Relaxed surfaces of Y3In (P63/mmc)

Miller indices refer to the conventional cell with roughly a = 6.9 Å, c = 5.7 Å. A slab's termination, or an adsorbate's site, needn't be the most stable one. Unless it was free, the lattice is the bulk crystal's, which may come from another functional.

A (10-10) slab (4 In and 12 Y atoms, net moment 4.1 μB), relaxed in r2SCAN+rVV10:
16
Lattice="5.6251 0 0 0 6.873 0 0 0 25.3317" pbc="T T F"
Y 4.219 3.437 7.559
In 4.219 0 7.95
Y 1.406 1.679 8.624
Y 1.406 5.194 8.624
Y 4.219 1.694 10.713
Y 4.219 5.179 10.713
In 1.406 0 11.662
Y 1.406 3.437 11.72
Y 4.219 0 13.612
In 4.219 3.437 13.67
Y 1.406 1.742 14.618
Y 1.406 5.131 14.618
Y 4.219 1.757 16.707
Y 4.219 5.116 16.707
In 1.406 3.437 17.382
Y 1.406 0 17.773

A (0001) slab (4 In and 12 Y atoms, net moment 8.7 μB), relaxed in r2SCAN+rVV10:
16
Lattice="6.873 0 0 -3.4365 5.9522 0 0 0 23.7377" pbc="T T F"
Y 0 2.007 7.662
Y -1.698 4.949 7.662
Y 1.698 4.949 7.662
In 3.437 1.984 7.804
In 0 3.968 10.434
Y 1.763 1.018 10.462
Y 5.11 1.018 10.462
Y 3.437 3.916 10.462
Y 0 2.036 13.275
In 3.437 1.984 13.303
Y -1.673 4.934 13.275
Y 1.673 4.934 13.275
In 0 3.968 15.933
Y 1.738 1.003 16.076
Y 5.135 1.003 16.076
Y 3.437 3.945 16.076

A (20-21) slab (8 In and 24 Y atoms, net moment 12.5 μB), relaxed in r2SCAN+rVV10:
32
Lattice="6.873 0 0 3.4365 12.7278 0 0 0 23.6795" pbc="T T F"
Y 6.873 5.021 7.551
Y 5.095 11.761 7.695
Y 8.651 11.761 7.695
Y 3.437 2.113 7.916
In 3.437 5.373 7.917
Y 5.146 8.14 8.073
Y 8.6 8.14 8.073
In 6.873 1.793 8.242
In 3.437 10.266 10.248
Y 1.658 3.935 10.271
Y 5.215 3.935 10.271
Y 6.873 10.19 10.297
Y 3.437 6.932 10.739
In 6.873 6.858 10.685
Y 1.691 0.443 10.764
Y 5.182 0.443 10.764
Y 3.437 2.418 12.94
Y 5.182 8.906 12.915
Y 8.564 8.906 12.915
In 6.873 2.491 12.994
Y 1.658 5.414 13.409
Y 5.215 5.414 13.409
In 6.873 11.811 13.432
Y 3.437 11.887 13.383
In 6.873 7.556 15.438
Y 1.727 1.209 15.607
Y 5.146 1.209 15.607
In 3.437 3.977 15.762
Y 3.437 7.236 15.764
Y 5.215 10.316 15.985
Y 8.531 10.316 15.985
Y 6.873 4.328 16.128

A (10-11) slab (6 In and 18 Y atoms, net moment 9.1 μB), relaxed in r2SCAN+rVV10:
24
Lattice="6.873 0 0 3.4365 8.1897 0 0 0 26.9218" pbc="T T F"
Y 5.105 5.604 7.763
Y 8.641 5.604 7.763
Y 3.437 0.339 8.876
In 3.437 8.054 9.158
Y 6.873 3.139 9.483
In 3.437 3.488 9.759
Y 5.162 5.987 11.088
Y 8.584 5.987 11.088
Y 1.661 1.27 11.725
Y 5.212 1.27 11.725
Y 3.437 3.916 13.114
In 6.873 3.876 13.108
Y 6.873 7.212 13.808
In 3.437 7.252 13.814
Y 1.661 1.669 15.196
Y 5.212 1.669 15.196
Y 5.148 5.142 15.833
Y 8.599 5.142 15.833
In 6.873 7.64 17.163
Y 3.437 7.989 17.438
In 6.873 3.075 17.764
Y 3.437 2.599 18.046
Y 5.205 5.524 19.159
Y 8.542 5.524 19.159

A (30-31) slab (12 In and 36 Y atoms, net moment 16.3 μB), relaxed in r2SCAN+rVV10:
48
Lattice="6.873 0 0 3.4365 17.8943 0 0 0 25.696" pbc="T T F"
Y 3.437 2.654 7.643
Y 5.091 17.615 7.772
Y 8.655 17.615 7.772
In 6.873 2.531 7.936
Y 6.873 10.974 8.522
Y 5.148 14.14 8.661
Y 8.599 14.14 8.661
In 3.437 11.402 8.86
Y 3.437 8.194 9.269
Y 1.681 5.039 9.441
Y 5.192 5.039 9.441
In 6.873 7.924 9.674
In 3.437 16.542 10.524
Y 1.685 1.627 10.591
Y 5.188 1.627 10.591
Y 6.873 16.499 10.575
Y 5.216 10.322 11.385
Y 8.53 10.322 11.385
In 6.873 13.266 11.418
Y 3.437 13.332 11.461
In 6.873 4.017 12.317
Y 1.694 6.96 12.336
Y 5.179 6.96 12.336
Y 3.437 3.986 12.368
Y 6.873 0.684 13.328
In 3.437 0.653 13.379
Y 5.179 15.604 13.36
Y 8.567 15.604 13.36
Y 3.437 9.232 14.235
In 6.873 9.298 14.278
Y 5.216 12.243 14.311
Y 8.53 12.243 14.311
Y 1.752 3.043 15.105
Y 5.121 3.043 15.105
Y 6.873 6.065 15.121
In 3.437 6.022 15.172
In 6.873 14.64 16.022
Y 5.192 17.525 16.255
Y 8.554 17.525 16.255
Y 3.437 14.37 16.427
In 3.437 11.162 16.836
Y 1.726 8.424 17.035
Y 5.148 8.424 17.035
Y 6.873 11.59 17.174
In 3.437 2.138 17.76
Y 1.782 4.95 17.924
Y 5.091 4.95 17.924
Y 6.873 2.016 18.053

A (10-13) slab (12 In and 36 Y atoms, net moment 19.6 μB), relaxed in r2SCAN+rVV10 with the first 20 atoms held:
48
Lattice="6.873 0 0 3.4365 18.7217 0 0 0 25.7491" pbc="T T F"
Y 5.107 13.339 10.945
Y 8.639 13.339 10.945
Y 1.766 3.085 11.227
Y 5.107 3.085 11.227
In 6.873 10.527 11.831
Y 3.437 10.58 11.815
In 3.437 0.22 12.129
Y 6.873 0.167 12.146
Y 1.67 7.662 12.734
Y 5.203 7.662 12.734
Y 5.107 16.13 13.015
Y 8.639 16.13 13.015
In 3.437 4.85 13.62
Y 6.873 4.903 13.603
Y 6.873 13.212 13.934
In 3.437 13.265 13.918
Y 1.766 1.985 14.522
Y 5.107 1.985 14.522
Y 5.203 10.453 14.804
Y 8.543 10.453 14.804
Y 5.089 14.615 7.785
Y 8.657 14.615 7.785
Y 6.873 3.57 8.327
Y 6.873 11.637 8.46
In 3.437 3.005 8.57
In 3.437 11.742 8.654
Y 1.707 0.296 9.107
Y 5.166 0.296 9.107
Y 1.681 8.84 9.394
Y 5.192 8.84 9.394
Y 3.437 5.866 10.145
In 3.437 16.244 10.095
Y 6.873 16.298 10.153
In 6.873 6.005 10.422
In 3.437 17.787 15.327
Y 3.437 7.494 15.596
Y 6.873 17.926 15.604
In 6.873 7.548 15.654
Y 5.117 14.952 16.356
Y 8.629 14.952 16.356
Y 1.707 4.774 16.642
Y 5.166 4.774 16.642
In 6.873 12.05 17.095
In 3.437 2.065 17.179
Y 3.437 12.155 17.289
Y 6.873 1.501 17.422
Y 5.221 9.177 17.964
Y 8.525 9.177 17.964

A (10-12) slab (10 In and 30 Y atoms, net moment 17.4 μB), relaxed in r2SCAN+rVV10:
40
Lattice="6.873 0 0 0 13.1665 0 0 0 27.2147" pbc="T T F"
Y 3.437 11.783 7.672
In 0 11.259 7.995
Y 1.777 4.212 8.175
Y 5.096 4.212 8.175
Y 1.725 8.644 8.887
Y 5.148 8.644 8.887
Y 0 1.185 9.016
In 3.437 1.4 9.368
In 3.437 6.029 10.313
Y 0 6.133 10.386
Y 1.703 11.78 10.601
Y 5.17 11.78 10.601
Y 1.749 3.257 11.471
Y 5.124 3.257 11.471
Y 3.437 8.923 11.899
In 0 9.016 11.889
In 0 0.635 12.709
Y 3.437 0.707 12.787
Y 1.781 6.328 13.244
Y 5.092 6.328 13.244
Y 1.655 11.069 13.971
Y 5.218 11.069 13.971
Y 0 3.524 14.427
In 3.437 3.596 14.506
In 3.437 8.381 15.326
Y 0 8.474 15.315
Y 1.688 0.975 15.743
Y 5.185 0.975 15.743
Y 1.733 5.618 16.614
Y 5.14 5.618 16.614
Y 3.437 11.264 16.828
In 0 11.368 16.901
In 0 2.831 17.847
Y 3.437 3.046 18.199
Y 1.712 8.754 18.327
Y 5.161 8.754 18.327
Y 1.66 0.019 19.04
Y 5.213 0.019 19.04
In 3.437 6.138 19.219
Y 0 5.614 19.543
